Relaxed point defects in Bi2P3N7 (P-421m)

Each is one defect in a periodic cell, named by the atoms that it adds and removes. Nearby atoms may have rearranged, and its site needn't be the most stable one. Unless it was free, the lattice is the bulk crystal's, which may come from another functional.

One interstitial N atom (Bi16N57P24, charge -3), loosely relaxed in r2SCAN:
97
Lattice="-7.473 -7.473 0 7.473 -7.473 0 0 -7.473 10.4725" pbc="T T T"
P 3.736 -11.198 0.018
P -4.637 -8.63 0.02
P -0.009 -7.465 0.003
P 4.648 -6.32 0.043
P 2.69 -8.534 0.169
P -2.713 -6.39 0.172
P 0.034 -14.937 0.268
N -6.193 -8.706 0.301
N -1.291 -13.782 0.428
N 3.806 -7.517 0.79
N -3.868 -7.389 0.781
N 3.075 -9.981 0.921
N -4.089 -9.938 0.87
N 1.233 -8.076 0.905
N -1.257 -6.849 0.9
N 4.102 -4.995 0.873
N -3.084 -4.943 0.916
N -1.045 -10.172 1.409
N 1.051 -4.774 1.404
N 1.17 -12.149 1.466
N -1.159 -2.781 1.49
N 0.191 -14.862 1.95
Bi -0.959 -12.874 2.441
Bi -6.521 -9.555 2.395
Bi 1.082 -10.034 2.48
Bi -1.132 -4.928 2.51
Bi 2.54 -6.104 2.625
Bi -2.558 -8.765 2.7
Bi 2.472 -13.791 2.778
Bi 4.82 -8.671 2.864
N -2.648 -13.928 3.82
N 2.71 -8.554 3.84
N -4.803 -8.512 3.825
N -2.675 -6.428 3.823
N -4.939 -11.88 4.318
N -2.516 -10.504 4.33
N -0.635 -8.691 4.326
N 0.661 -6.249 4.315
N -0.663 -16.178 4.441
N 2.522 -11.829 4.416
N 0.011 -11.186 4.445
N 4.968 -10.55 4.401
N 0 -3.761 4.42
N 0.703 -13.696 4.469
P 1.065 -12.194 5.145
P 6.449 -10.199 5.123
P -1.054 -10.134 5.09
P 1.075 -4.8 5.072
P -3.727 -11.2 5.197
P 0.016 -7.467 5.228
P 0.013 -14.941 5.308
P 3.745 -11.203 5.296
P 2.684 -16.001 5.404
P -2.661 -13.878 5.402
P 4.8 -13.908 5.391
P 2.702 -8.51 5.416
N -3.7 -14.934 6.082
N 3.719 -14.935 6.082
N -3.051 -12.405 6.097
N -4.397 -10.001 6.113
N 1.244 -8.104 6.136
N -1.214 -6.832 6.14
N 1.228 -15.617 6.185
N -1.205 -14.26 6.178
N 4.407 -12.438 6.178
N 3.121 -9.966 6.209
N -1.008 -17.727 6.709
N -6.372 -12.302 6.657
N 1.043 -12.152 6.734
N -1.084 -10.11 6.675
Bi 1.245 -17.621 7.71
Bi -1.213 -12.257 7.717
Bi 6.187 -12.395 7.767
Bi 1.339 -10.023 7.816
Bi -2.383 -16.044 7.933
Bi 2.422 -13.841 7.944
Bi -4.902 -13.793 8.072
Bi -2.544 -8.62 8.081
N -4.448 -16.068 8.899
N 4.503 -13.819 8.919
N 2.658 -16.031 9.053
N -2.662 -13.854 9.055
N -2.421 -18.191 9.49
N 2.428 -11.684 9.49
N -0.628 -16.186 9.579
N 0.625 -13.694 9.577
N -4.925 -11.815 9.55
N -2.543 -10.578 9.563
N 0.084 -18.694 9.656
N -0.086 -11.183 9.663
N -6.545 -13.8 9.802
N -0.952 -8.592 9.848
P -1.019 -17.678 10.306
P 1.018 -12.205 10.301
P 1.137 -19.733 10.356
P 3.745 -11.202 10.422
P -1.136 -10.137 10.379

One interstitial N atom (Bi16N57P24, charge +2, atomic moments summing to 0.7 μB), loosely relaxed in r2SCAN:
97
Lattice="-7.473 -7.473 0 7.473 -7.473 0 0 -7.473 10.4725" pbc="T T T"
P 3.743 -3.748 0.002
P -4.778 -8.509 0.148
P 2.638 -8.506 0.058
P 4.802 -6.45 0.128
P -2.703 -6.386 0.162
N 2.89 -10.027 0.697
N -1.193 -14.217 0.814
N 3.817 -7.604 0.776
N -3.751 -7.44 0.837
N -4.365 -9.977 0.895
N -6.25 -8.121 0.863
N 1.24 -8.008 0.9
N -1.233 -6.775 0.914
N 4.358 -5.002 0.903
N -3.115 -4.919 0.895
N 1.048 -12.287 1.4
N -1.044 -10.203 1.43
N 1.088 -4.836 1.421
N -1.014 -2.68 1.413
Bi -1.121 -12.399 2.344
Bi -6.242 -10 2.428
Bi 4.546 -9.325 2.442
Bi 1.105 -9.968 2.49
Bi -1.128 -5.026 2.508
Bi 2.495 -6.3 2.645
Bi 2.562 -13.734 2.786
Bi -2.567 -8.672 2.753
N -1.665 -15.316 3.595
N -4.769 -8.54 3.777
N 2.664 -8.495 3.799
N -2.674 -6.402 3.789
N -2.285 -14.15 3.948
N 0.623 -6.176 4.246
N -4.888 -11.901 4.292
N 2.553 -11.813 4.35
N -2.471 -10.52 4.296
N -0.602 -8.661 4.282
N -0.706 -15.972 4.423
N 0.05 -11.156 4.387
N 5.008 -10.583 4.408
N 0.108 -3.582 4.419
N 0.73 -13.674 4.461
P 1.105 -4.741 5.047
P 1.093 -12.181 5.111
P 6.426 -10.167 5.135
P -1.019 -10.115 5.053
P -3.669 -11.223 5.18
P 0.031 -7.43 5.191
P 3.749 -11.199 5.292
P 2.738 -16.035 5.366
P 0.12 -14.844 5.398
P 4.802 -13.885 5.381
P 2.719 -8.493 5.377
P -2.537 -13.929 5.569
N 3.756 -14.952 6.033
N -2.948 -12.433 6.041
N 1.274 -15.686 6.128
N -3.651 -14.961 6.057
N -4.334 -10.022 6.103
N 1.271 -8.026 6.109
N -1.199 -6.798 6.099
N 4.386 -12.443 6.172
N 3.096 -9.951 6.15
N -1.11 -14.297 6.35
N -6.382 -12.281 6.626
N -1.031 -10.088 6.637
N -1.024 -17.624 6.705
N 1.07 -12.165 6.697
Bi 1.229 -17.546 7.676
Bi 6.281 -12.441 7.724
Bi 1.194 -9.979 7.672
Bi -1.14 -12.379 7.814
Bi -2.515 -8.689 7.937
Bi -4.965 -13.788 7.978
Bi 2.597 -13.733 7.979
Bi -2.545 -16.143 8.056
N -4.755 -15.999 9.039
N 2.622 -15.931 8.958
N -2.662 -13.875 9.049
N 4.773 -13.883 9.009
N -6.809 -13.733 9.511
N 0.599 -13.686 9.527
N -4.96 -11.93 9.497
N 0.022 -18.674 9.628
N -2.493 -18.056 9.584
N -0.662 -16.16 9.618
N 2.527 -11.866 9.569
N -2.512 -10.544 9.557
N -0.675 -8.684 9.551
N 0.041 -11.168 9.66
P 1.055 -19.749 10.278
P -1.035 -17.639 10.306
P 1.07 -12.26 10.295
P -1.043 -10.138 10.298
P -3.769 -11.234 10.383
P 0.005 -7.47 10.432
P -0.019 -14.903 10.464

One interstitial N atom (Bi16N57P24, charge -2, atomic moments summing to 0.7 μB), loosely relaxed in r2SCAN:
97
Lattice="-7.473 -7.473 0 7.473 -7.473 0 0 -7.473 10.4725" pbc="T T T"
P 3.728 -11.205 0.03
P -4.612 -8.635 0.007
P -0.016 -7.469 0.013
P 4.684 -6.357 0.089
P 2.678 -8.531 0.175
P -2.716 -6.391 0.17
P 0.034 -14.96 0.267
N -6.182 -8.715 0.303
N -1.291 -13.901 0.64
N 3.76 -7.496 0.813
N -3.866 -7.397 0.772
N -4.11 -9.958 0.864
N 3.072 -9.98 0.93
N 1.218 -8.094 0.916
N -1.263 -6.844 0.903
N 4.198 -4.971 0.899
N -3.091 -4.949 0.927
N -1.059 -10.195 1.397
N 1.059 -4.777 1.412
N 1.084 -12.16 1.473
N -1.122 -2.79 1.497
N 0.403 -15.008 1.895
Bi -6.389 -9.81 2.344
Bi -1.221 -12.412 2.36
Bi 1.16 -9.999 2.505
Bi -1.172 -4.944 2.51
Bi 2.33 -13.791 2.708
Bi 2.543 -6.187 2.707
Bi -2.605 -8.628 2.801
Bi 4.914 -8.632 2.839
N -2.664 -13.878 3.812
N -4.796 -8.532 3.827
N 2.733 -8.525 3.824
N -2.663 -6.449 3.825
N -4.937 -11.872 4.339
N -2.519 -10.495 4.35
N -0.635 -8.682 4.336
N 0.665 -6.244 4.333
N -0.677 -16.165 4.424
N 0.694 -13.695 4.433
N 2.509 -11.805 4.37
N -0.005 -11.188 4.428
N 4.974 -10.552 4.358
N 0.017 -3.741 4.405
P 1.063 -12.205 5.112
P 6.447 -10.184 5.1
P -1.049 -10.129 5.097
P 1.074 -4.786 5.08
P -3.73 -11.192 5.228
P 0.015 -7.462 5.242
P 0.008 -14.931 5.282
P 3.743 -11.201 5.253
P 2.681 -15.995 5.408
P -2.663 -13.856 5.395
P 4.798 -13.908 5.395
P 2.716 -8.502 5.408
N -3.7 -14.921 6.076
N 3.721 -14.933 6.087
N -3.055 -12.398 6.125
N 4.403 -12.432 6.144
N -4.396 -9.99 6.14
N 1.25 -8.115 6.131
N 1.22 -15.61 6.17
N -1.206 -14.244 6.161
N 3.131 -9.962 6.173
N -1.213 -6.827 6.152
N -1.018 -17.715 6.685
N -6.391 -12.286 6.666
N 1.06 -12.173 6.703
N -1.052 -10.112 6.684
Bi 1.241 -17.589 7.709
Bi 6.222 -12.379 7.726
Bi -1.216 -12.298 7.734
Bi 1.29 -10.045 7.735
Bi -2.395 -16.065 7.92
Bi 2.463 -13.809 7.973
Bi -4.908 -13.793 8.081
Bi -2.545 -8.626 8.097
N -4.465 -16.072 8.888
N 4.587 -13.836 8.968
N 2.664 -16.026 9.06
N -2.667 -13.847 9.053
N -2.437 -18.169 9.474
N 2.458 -11.756 9.512
N 0.05 -18.716 9.64
N -0.637 -16.188 9.59
N 0.622 -13.705 9.582
N -4.945 -11.834 9.583
N -2.541 -10.59 9.579
N -0.057 -11.178 9.661
N -6.607 -13.808 9.788
N -0.95 -8.603 9.853
P -1.033 -17.677 10.286
P 1.027 -12.222 10.305
P 1.098 -19.745 10.356
P 3.757 -11.211 10.414
P -1.124 -10.152 10.382

One interstitial Bi atom (Bi17N56P24, charge +5), loosely relaxed in r2SCAN:
97
Lattice="-7.473 -7.473 0 7.473 -7.473 0 0 -7.473 10.4725" pbc="T T T"
P -4.808 -8.543 0.122
P 2.698 -8.513 0.135
P 4.792 -6.417 0.143
N -1.221 -6.82 0.737
N -3.075 -4.956 0.734
N -3.749 -7.479 0.759
N -1.222 -14.306 0.884
N -3.095 -12.43 0.879
N -4.357 -9.979 0.922
N 3.112 -9.975 0.859
N -6.241 -8.09 0.926
N 1.236 -8.099 0.855
N 3.742 -7.462 0.851
N 1.234 -4.774 1.239
Bi -0.93 -4.678 1.155
N -1.026 -2.517 1.246
N 1.102 -12.27 1.436
N -1.051 -10.114 1.437
Bi -1.208 -12.428 2.479
Bi 1.2 -10.029 2.454
Bi -6.158 -9.921 2.553
Bi 2.403 -13.784 2.679
Bi -2.55 -8.809 2.677
Bi 4.901 -8.632 2.742
Bi 2.58 -6.321 2.74
N -2.705 -13.918 3.734
Bi -1.39 -5.117 3.713
N -4.833 -8.571 3.811
N 2.684 -8.536 3.769
N -2.835 -6.572 4.021
N -0.699 -16.177 4.346
N 0.627 -13.731 4.267
N -4.969 -11.892 4.335
N 2.523 -11.889 4.337
N -2.52 -10.574 4.271
N -0.682 -8.686 4.34
N 0.01 -11.2 4.359
N 4.992 -10.686 4.429
N 0.523 -6.217 4.421
N 0.04 -3.695 4.569
P 1.043 -12.272 5.038
P -1.06 -10.168 5.04
P -1.042 -17.55 5.216
P -0.015 -14.938 5.21
P -6.339 -12.251 5.21
P -3.73 -11.219 5.208
P -2.695 -13.9 5.342
P 3.674 -11.265 5.318
P -0.055 -7.531 5.314
P 2.605 -16.074 5.402
P 2.688 -8.519 5.358
P 4.698 -13.979 5.626
N -3.744 -14.944 6.013
N 1.175 -15.61 6.126
N 3.64 -15.033 6.138
N -1.236 -14.27 6.071
N -3.07 -12.442 6.07
N -4.402 -10.028 6.127
N 3.085 -9.975 6.131
N 1.232 -8.12 6.13
N 4.321 -12.481 6.265
N -1.272 -6.876 6.26
N 1.038 -12.294 6.621
N -1.076 -10.179 6.623
N -1.06 -17.593 6.773
N -6.374 -12.276 6.766
Bi -1.185 -12.401 7.56
Bi 1.23 -9.987 7.641
Bi 1.193 -17.498 7.796
Bi 2.519 -13.808 7.911
Bi 6.256 -12.441 7.891
Bi -2.592 -8.696 7.909
Bi -2.565 -16.164 7.964
Bi -4.951 -13.782 7.962
N -2.717 -13.934 8.905
N -4.846 -16.06 9.021
N 2.696 -15.998 9.022
N 4.781 -13.909 9.031
N 2.615 -11.756 9.427
N -0.549 -8.597 9.435
N -0.622 -16.159 9.508
N 0.717 -13.697 9.479
N -4.946 -11.832 9.51
N -2.487 -10.483 9.484
N -2.467 -17.996 9.575
N -6.795 -13.678 9.574
N -0.025 -11.238 9.579
N 0.033 -18.652 9.689
P 1.232 -12.232 10.1
P -1.019 -9.983 10.105
P 1.095 -19.713 10.317
P -1.027 -17.589 10.316
P 0.075 -14.953 10.357
P -3.741 -11.135 10.36
P 0.026 -22.367 10.458
P -3.682 -18.658 10.454
P -2.758 -13.966 10.461

One interstitial Bi atom (Bi17N56P24, charge +3), relaxed in r2SCAN:
97
Lattice="-7.473 -7.473 0 7.473 -7.473 0 0 -7.473 10.4725" pbc="T T T"
P 0.044 -7.465 0.006
P -3.694 -3.733 0.026
P -4.738 -8.507 0.098
P 4.818 -6.43 0.095
P 2.712 -8.52 0.159
P -2.629 -6.416 0.159
N -1.144 -14.281 0.683
N -6.243 -8.102 0.692
N -3.065 -12.433 0.847
N -3.708 -7.454 0.819
N 3.795 -7.486 0.819
N -4.327 -9.976 0.852
N 1.265 -8.113 0.93
N -1.177 -6.805 0.924
N 3.151 -9.979 0.973
N -3.074 -4.961 0.978
N 1.067 -12.352 1.434
N -1.093 -10.076 1.425
N 1.182 -4.876 1.423
N -0.979 -2.587 1.439
Bi -1.437 -12.115 2.521
Bi -5.961 -10.307 2.526
Bi 1.141 -10.018 2.497
Bi -1.058 -4.95 2.506
Bi 0.005 -14.96 2.628
Bi 2.854 -13.474 2.699
Bi 4.673 -8.97 2.702
Bi -2.514 -8.589 2.749
Bi 2.582 -6.376 2.742
N -2.535 -13.931 3.799
N 2.638 -8.611 3.808
N -4.842 -8.506 3.802
N -2.568 -6.343 3.806
N -4.92 -11.838 4.264
N -2.47 -10.579 4.266
N -0.618 -8.692 4.307
N 0.688 -6.249 4.297
N 2.546 -11.839 4.377
N 0.029 -11.218 4.413
N 5.006 -10.583 4.385
N 0.062 -3.717 4.415
N 0.678 -13.762 4.543
N -0.607 -16.137 4.565
P 1.077 -12.253 5.132
P 6.474 -10.174 5.141
P -1.012 -10.143 5.076
P 1.095 -4.801 5.074
P -3.697 -11.21 5.212
P 0.038 -7.47 5.223
P 3.772 -11.21 5.303
P 2.717 -15.989 5.392
P -2.635 -13.906 5.39
P 4.846 -13.868 5.409
P 2.698 -8.546 5.409
P 0.04 -14.948 5.517
N -3.717 -14.945 6.009
N 3.787 -14.939 6.012
N -3.06 -12.435 6.102
N -4.329 -9.987 6.107
N 1.249 -8.118 6.129
N -1.175 -6.81 6.125
N 4.417 -12.439 6.181
N 3.123 -9.98 6.177
N 1.31 -15.594 6.31
N -1.231 -14.292 6.307
N -6.335 -12.301 6.645
N -1.055 -10.132 6.648
N -1.008 -17.692 6.72
N 1.085 -12.227 6.713
Bi 6.339 -12.416 7.733
Bi 1.225 -10.013 7.731
Bi 1.281 -17.512 7.765
Bi -1.193 -12.388 7.767
Bi -4.868 -13.714 7.938
Bi -2.518 -8.709 7.942
Bi -2.491 -16.129 7.968
Bi 2.577 -13.764 7.964
N -4.703 -15.994 8.99
N 4.782 -13.906 8.988
N 2.694 -16.046 9.06
N -2.614 -13.848 9.061
N -6.775 -13.67 9.403
N -0.611 -8.735 9.411
N -2.465 -18.021 9.527
N 2.554 -11.85 9.522
N -0.609 -16.153 9.578
N 0.696 -13.726 9.571
N -4.917 -11.833 9.603
N -2.465 -10.572 9.61
N 0.039 -18.663 9.693
N 0.059 -11.209 9.696
P 0.045 -7.463 10.198
P 1.086 -19.734 10.314
P -1.031 -17.602 10.296
P 1.122 -12.279 10.295
P -0.994 -10.143 10.32
P 3.779 -11.201 10.4

One interstitial Bi atom (Bi17N56P24, charge +4, atomic moments summing to 0.8 μB), relaxed in r2SCAN:
97
Lattice="-7.473 -7.473 0 7.473 -7.473 0 0 -7.473 10.4725" pbc="T T T"
P -2.738 -6.476 0.001
P -4.801 -8.536 0.116
P 2.697 -8.513 0.132
P 4.792 -6.418 0.137
N -1.22 -6.814 0.736
N -3.068 -4.955 0.728
N -3.745 -7.471 0.757
N 3.743 -7.462 0.841
N -1.218 -14.302 0.869
N -3.092 -12.428 0.866
N -4.353 -9.973 0.911
N 3.109 -9.978 0.853
N -6.236 -8.087 0.913
N 1.233 -8.101 0.851
N 1.241 -4.785 1.254
Bi -0.929 -4.673 1.324
N -1.039 -2.505 1.257
N 1.091 -12.265 1.42
N -1.049 -10.125 1.42
Bi -1.2 -12.42 2.46
Bi 1.206 -10.021 2.452
Bi -6.17 -9.932 2.563
Bi 2.409 -13.787 2.671
Bi -2.556 -8.804 2.666
Bi 4.907 -8.644 2.749
Bi 2.571 -6.314 2.747
N -2.7 -13.913 3.736
N -4.85 -8.587 3.819
N 2.679 -8.539 3.78
Bi -1.408 -5.145 3.875
N -2.924 -6.66 3.98
N -0.692 -16.15 4.335
N 0.645 -13.722 4.274
N -4.94 -11.886 4.324
N 2.526 -11.857 4.316
N -2.511 -10.554 4.278
N -0.65 -8.682 4.319
N 0.009 -11.2 4.35
N 4.992 -10.619 4.441
N 0.596 -6.217 4.433
N 0.125 -3.612 4.554
P 1.053 -12.258 5.033
P -1.047 -10.157 5.034
P -1.016 -17.532 5.2
P -0.012 -14.923 5.209
P -6.317 -12.226 5.195
P -3.714 -11.215 5.207
P -2.69 -13.895 5.341
P 3.677 -11.242 5.306
P -0.031 -7.529 5.302
P 2.591 -16.088 5.411
P 2.688 -8.52 5.367
P 4.648 -14.028 5.583
N -3.741 -14.939 6.012
N 1.164 -15.612 6.128
N -1.233 -14.263 6.076
N -3.06 -12.438 6.073
N -4.405 -10.041 6.128
N 3.077 -9.975 6.148
N 1.232 -8.129 6.148
N 3.618 -15.058 6.175
N 4.312 -12.499 6.214
N -1.289 -6.882 6.207
N 1.047 -12.286 6.615
N -1.068 -10.169 6.616
N -1.055 -17.596 6.76
N -6.373 -12.272 6.755
Bi -1.179 -12.396 7.576
Bi 1.221 -9.996 7.662
Bi 1.177 -17.514 7.795
Bi 2.507 -13.802 7.928
Bi 6.241 -12.455 7.861
Bi -2.587 -8.707 7.925
Bi -2.56 -16.16 7.959
Bi -4.945 -13.777 7.96
N -2.709 -13.93 8.91
N -4.837 -16.052 9.015
N 2.696 -15.995 9.02
N 4.781 -13.909 9.024
N 2.589 -11.762 9.434
N -0.551 -8.622 9.437
N -0.617 -16.169 9.504
N 0.708 -13.702 9.479
N -4.956 -11.826 9.504
N -2.491 -10.491 9.481
N -2.479 -18.003 9.56
N -6.799 -13.689 9.558
N -0.039 -11.251 9.608
N 0.012 -18.672 9.664
P 1.2 -12.237 10.127
P -1.023 -10.011 10.128
P 1.085 -19.719 10.302
P -1.034 -17.599 10.302
P -3.698 -18.659 10.444
P 0.061 -14.95 10.362
P -7.448 -14.908 10.446
P -3.738 -11.148 10.362

One interstitial P atom (Bi16N56P25, charge +5), loosely relaxed in r2SCAN:
97
Lattice="-7.473 -7.473 0 7.473 -7.473 0 0 -7.473 10.4725" pbc="T T T"
P 0.04 -14.904 0.037
P -3.697 -11.171 0.034
P 2.7 -8.509 0.125
P -4.758 -8.493 0.154
P 4.793 -6.416 0.163
N -1.104 -6.477 0.676
N -2.737 -4.838 0.674
N 3.742 -7.467 0.847
N -3.673 -7.402 0.765
N -1.223 -14.321 0.915
N -3.117 -12.433 0.913
N 3.099 -9.971 0.869
N 1.239 -8.106 0.866
P -0.915 -4.653 0.865
N -4.331 -9.938 0.97
N -6.199 -8.06 0.975
N 0.807 -4.813 1.267
N -1.065 -2.936 1.272
N 1.066 -12.273 1.477
N -1.057 -10.151 1.477
Bi -1.216 -12.434 2.504
Bi 1.183 -10.042 2.451
Bi -6.211 -9.963 2.569
Bi 2.407 -13.789 2.717
Bi -2.565 -8.807 2.716
Bi 4.883 -8.668 2.755
Bi 2.543 -6.336 2.754
Bi -1.332 -5.07 3.315
N -2.747 -13.962 3.733
N -4.835 -8.575 3.79
N 2.703 -8.515 3.768
N -2.733 -6.468 3.958
N -0.663 -16.206 4.32
N 0.631 -13.735 4.271
N -4.993 -11.869 4.313
N 2.52 -11.899 4.334
N -2.525 -10.572 4.275
N -0.697 -8.689 4.34
N 0.007 -11.203 4.368
N 4.976 -10.673 4.372
N 0.539 -6.238 4.367
N -0.023 -3.765 4.511
P 1.047 -12.271 5.042
P -1.06 -10.165 5.045
P -0.013 -14.956 5.198
P -3.746 -11.221 5.196
P 6.411 -10.123 5.165
P 1.092 -4.802 5.162
P -2.715 -13.923 5.337
P 3.693 -11.264 5.283
P -0.054 -7.515 5.281
P 2.639 -16.042 5.385
P 2.687 -8.522 5.363
P 4.753 -13.927 5.558
N -3.754 -14.954 6.042
N -1.246 -14.297 6.046
N -3.09 -12.454 6.046
N 1.201 -15.593 6.116
N 3.688 -14.998 6.076
N -4.392 -10.01 6.114
N 3.065 -9.989 6.118
N 1.219 -8.147 6.116
N 4.355 -12.455 6.235
N -1.243 -6.842 6.231
N 1.045 -12.289 6.626
N -1.071 -10.174 6.63
N -1.056 -17.6 6.731
N -6.378 -12.274 6.728
Bi -1.205 -12.422 7.526
Bi 1.215 -10 7.606
Bi 1.205 -17.489 7.718
Bi 2.555 -13.778 7.906
Bi 6.276 -12.419 7.863
Bi -2.569 -8.653 7.913
Bi -2.564 -16.158 7.99
Bi -4.941 -13.781 7.993
N -2.703 -13.918 8.892
N 2.702 -15.988 9.009
N -4.821 -16.034 9.052
N 4.804 -13.887 9.051
N 0.813 -13.75 9.459
N -2.539 -10.385 9.47
N -2.47 -18.027 9.605
N -0.725 -16.097 9.639
N -6.82 -13.679 9.604
N -4.885 -11.929 9.638
N 2.524 -11.734 9.557
N -0.52 -8.686 9.563
N 0.093 -18.591 9.708
N -0.268 -11.478 9.681
P 1.154 -12.298 10.162
P -1.083 -10.055 10.166
P 1.092 -19.712 10.357
P 3.772 -18.579 10.389
P -1.03 -17.592 10.357
P 0.101 -14.911 10.386
P -2.678 -13.888 10.457

One interstitial P atom (Bi16N56P25, charge +4, atomic moments summing to 0.7 μB), loosely relaxed in r2SCAN:
97
Lattice="-7.473 -7.473 0 7.473 -7.473 0 0 -7.473 10.4725" pbc="T T T"
P 0.038 -14.915 0.024
P -3.707 -11.174 0.023
P 2.7 -8.51 0.124
P -4.763 -8.499 0.151
P 4.791 -6.419 0.157
N -1.113 -6.514 0.688
N -2.776 -4.85 0.685
N 3.74 -7.467 0.84
N -3.679 -7.409 0.763
N -1.222 -14.32 0.902
N -3.113 -12.433 0.901
N 3.095 -9.976 0.862
N 1.235 -8.111 0.859
N -4.334 -9.943 0.956
N -6.204 -8.064 0.96
P -0.93 -4.669 1.003
N 0.829 -4.811 1.282
N -1.065 -2.913 1.285
N 1.058 -12.269 1.457
N -1.054 -10.16 1.459
Bi 1.185 -10.038 2.44
Bi -1.204 -12.422 2.479
Bi -6.229 -9.982 2.576
Bi 2.414 -13.812 2.72
Bi -2.588 -8.799 2.719
Bi 4.89 -8.666 2.768
Bi 2.547 -6.329 2.767
Bi -1.35 -5.089 3.409
N -2.739 -13.954 3.74
N -4.851 -8.591 3.801
N 2.7 -8.517 3.775
N -2.835 -6.57 3.91
N -0.673 -16.17 4.32
N 0.646 -13.725 4.283
N -4.958 -11.876 4.312
N 2.526 -11.87 4.314
N -2.514 -10.556 4.287
N -0.665 -8.683 4.32
N 0.008 -11.202 4.359
N 4.987 -10.613 4.394
N 0.599 -6.225 4.391
N 0.094 -3.646 4.521
P 1.058 -12.256 5.036
P -1.045 -10.153 5.039
P -1.031 -17.572 5.165
P -0.009 -14.939 5.203
P -6.357 -12.243 5.162
P -3.729 -11.216 5.202
P -2.708 -13.915 5.342
P 3.701 -11.246 5.273
P -0.036 -7.506 5.272
P 2.626 -16.054 5.397
P 2.688 -8.519 5.37
P 4.716 -13.962 5.509
N -3.749 -14.949 6.042
N 1.19 -15.597 6.121
N 3.671 -15.012 6.106
N -1.241 -14.284 6.057
N -3.078 -12.447 6.057
N -4.394 -10.019 6.12
N 3.064 -9.986 6.128
N 1.22 -8.145 6.127
N 4.35 -12.471 6.186
N -1.26 -6.847 6.183
N 1.055 -12.276 6.62
N -1.058 -10.164 6.623
N -1.054 -17.6 6.734
N -6.376 -12.272 6.732
Bi -1.199 -12.417 7.546
Bi 1.209 -10.004 7.616
Bi 1.189 -17.504 7.725
Bi 6.262 -12.432 7.82
Bi 2.552 -13.777 7.92
Bi -2.57 -8.658 7.925
Bi -2.566 -16.158 7.991
Bi -4.941 -13.781 7.994
N -2.698 -13.916 8.901
N -4.819 -16.033 9.047
N 2.704 -15.986 9.007
N 4.801 -13.89 9.043
N 0.795 -13.749 9.466
N -2.538 -10.404 9.475
N -2.479 -18.032 9.589
N -0.716 -16.113 9.621
N -6.825 -13.688 9.588
N -4.901 -11.921 9.619
N 2.513 -11.742 9.554
N -0.526 -8.698 9.557
N 0.071 -18.613 9.68
N -0.251 -11.461 9.677
P 1.131 -12.291 10.172
P -1.076 -10.078 10.175
P 1.082 -19.718 10.34
P -1.035 -17.604 10.34
P 0.085 -14.917 10.386
P -3.706 -11.123 10.388
P -2.674 -13.885 10.47

N in place of one Bi atom (Bi15N57P24, charge -2), loosely relaxed in r2SCAN:
96
Lattice="-7.473 -7.473 0 7.473 -7.473 0 0 -7.473 10.4725" pbc="T T T"
P 0.016 -7.49 0.005
P -3.718 -3.757 0.004
P 3.75 -3.757 0.002
P 0.017 -0.022 0.001
P -4.774 -8.528 0.14
P -2.689 -6.441 0.139
P 2.687 -8.539 0.162
P 4.795 -6.43 0.161
N -6.247 -8.2 0.845
N -3.681 -7.534 0.762
N 3.749 -7.492 0.827
N -1.212 -14.322 0.898
N -3.081 -12.454 0.885
N -4.372 -10.002 0.903
N 3.111 -10.003 0.904
N 1.237 -8.132 0.892
N -1.214 -6.834 0.902
N -3.014 -4.969 0.85
N 1.04 -12.259 1.425
N -1.028 -10.195 1.414
N 1.022 -4.762 1.44
N -1.035 -2.706 1.433
Bi -6.304 -9.973 2.407
Bi -1.269 -4.933 2.428
Bi -1.043 -12.505 2.489
Bi 1.285 -10.176 2.487
Bi -2.568 -8.663 2.623
Bi 4.908 -8.655 2.805
Bi 2.541 -6.293 2.779
N 3.074 -14.275 3.762
N -2.706 -13.928 3.826
N 2.707 -8.517 3.829
N -4.612 -8.32 3.856
N -2.866 -6.598 3.855
N -0.66 -16.171 4.349
N 0.492 -13.686 4.292
N -4.957 -11.887 4.331
N 2.472 -11.699 4.296
N 4.96 -10.556 4.35
N -2.538 -10.538 4.314
N -0.673 -8.68 4.321
N 0.66 -6.255 4.331
N -0.011 -11.202 4.351
N 0.004 -3.731 4.404
P 1.08 -12.292 4.974
P -1.064 -10.153 5.027
P 6.424 -10.161 5.08
P 1.046 -4.788 5.072
P -0.018 -14.9 5.208
P -3.739 -11.195 5.208
P 3.688 -11.196 5.212
P -0.02 -7.477 5.214
P -2.708 -13.893 5.41
P 2.68 -8.506 5.413
P 2.706 -15.938 5.453
P 4.722 -13.924 5.453
N 1.228 -15.516 6.122
N -3.795 -14.891 6.1
N -3.074 -12.41 6.123
N 4.307 -12.447 6.122
N -4.457 -9.99 6.083
N 1.198 -8.137 6.129
N -1.225 -6.767 6.099
N 3.79 -15.007 6.24
N -1.27 -14.338 6.17
N 3.135 -9.943 6.176
N 1.071 -12.289 6.591
N -1.047 -10.178 6.62
N -1.046 -17.645 6.668
N -6.425 -12.269 6.663
Bi -1.176 -12.408 7.65
Bi 1.179 -17.505 7.696
Bi 6.282 -12.403 7.702
Bi 1.192 -10.045 7.652
Bi -2.562 -16.135 8.002
Bi -4.927 -13.77 8.041
Bi 2.511 -13.738 7.989
Bi -2.55 -8.664 8.056
N -4.798 -16.024 9.014
N 2.691 -16.023 9.045
N -2.673 -13.892 9.014
N 4.799 -13.913 9.042
N 0.013 -18.689 9.592
N -2.508 -18.042 9.563
N -0.645 -16.176 9.567
N -6.816 -13.733 9.585
N 0.65 -13.72 9.585
N -4.95 -11.868 9.587
N 2.508 -11.859 9.578
N 0.005 -11.21 9.637
N -2.508 -10.552 9.584
N -0.659 -8.705 9.579
P 1.053 -19.736 10.335
P -1.037 -17.648 10.311
P 1.046 -12.256 10.321
P -1.045 -10.166 10.307
